Relaxed crystal structures

BaHg3Te (P4/nmm), relaxed in r2SCAN:
{"group": "P4/nmm", "origin": 2, "cell": {"a": 4.912, "c": 15.338}, "sites": [["Ba", "2c", 0.25, 0.25, 0.1133], ["Te", "2c", 0.25, 0.25, 0.8854], ["Hg", "2c", 0.25, 0.25, 0.3517], ["Hg", "2c", 0.25, 0.25, 0.6562], ["Hg", "2b", 0.75, 0.25, 0.5]]}

RaBaCu4As4 (P4/mmm), relaxed in r2SCAN:
{"group": "P4/mmm", "cell": {"a": 4.228, "c": 11.893}, "sites": [["Ba", "1a", 0, 0, 0], ["Ra", "1d", 0.5, 0.5, 0.5], ["Cu", "4i", 0, 0.5, 0.239], ["As", "2h", 0.5, 0.5, 0.131], ["As", "2g", 0, 0, 0.3422]]}

RaBaCu4As4 (Cmmm), relaxed in r2SCAN:
{"group": "Cmmm", "cell": {"a": 5.888, "b": 12.372, "c": 5.892}, "sites": [["Ba", "2a", 0, 0, 0], ["Ra", "2c", 0.5, 0, 0.5], ["Cu", "8m", 0.25, 0.25, 0.2482], ["As", "4i", 0, 0.3539, 0], ["As", "4j", 0, 0.1473, 0.5]]}

RaBaCu4As4 (Cmmm), relaxed in PBEsol:
{"group": "Cmmm", "cell": {"a": 5.905, "b": 11.72, "c": 5.91}, "sites": [["Ba", "2a", 0, 0, 0], ["Ra", "2c", 0.5, 0, 0.5], ["Cu", "8m", 0.25, 0.25, 0.2489], ["As", "4i", 0, 0.3577, 0], ["As", "4j", 0, 0.1429, 0.5]]}

RaBaCu4As4 (P4mm), relaxed in r2SCAN:
{"group": "P4mm", "cell": {"a": 4.467, "c": 10.249}, "sites": [["Ba", "1a", 0, 0, 0.238], ["Ra", "1b", 0.5, 0.5, 0.748], ["Cu", "2c", 0.5, 0, -0.0023], ["Cu", "1a", 0, 0, 0.6006], ["Cu", "1b", 0.5, 0.5, 0.3744], ["As", "2c", 0.5, 0, 0.4886], ["As", "1a", 0, 0, 0.8735], ["As", "1b", 0.5, 0.5, 0.1223]]}

RaBaCu4As4 (P4/nmm), relaxed in r2SCAN:
{"group": "P4/nmm", "origin": 2, "cell": {"a": 4.188, "c": 24.358}, "sites": [["Ba", "2c", 0.25, 0.25, 0.8784], ["Ra", "2c", 0.25, 0.25, 0.3715], ["Cu", "2a", 0.75, 0.25, 0], ["Cu", "2b", 0.75, 0.25, 0.5], ["Cu", "4f", 0.75, 0.25, 0.2424], ["As", "2c", 0.25, 0.25, 0.0523], ["As", "2c", 0.25, 0.25, 0.1899], ["As", "2c", 0.25, 0.25, 0.7059], ["As", "2c", 0.25, 0.25, 0.5519]]}

RaBaCu4As4 (C2/m), relaxed in r2SCAN:
{"group": "C2/m", "cell": {"a": 12.942, "b": 4.183, "c": 8.364, "beta": 108.79}, "sites": [["Ba", "2a", 0, 0, 0], ["Ra", "2c", 0, 0, 0.5], ["Cu", "4i", 0.2501, 0, 0.373], ["Cu", "4i", 0.2491, 0, 0.8759], ["As", "4i", 0.3547, 0, 0.1747], ["As", "4i", 0.3522, 0, 0.6778]]}
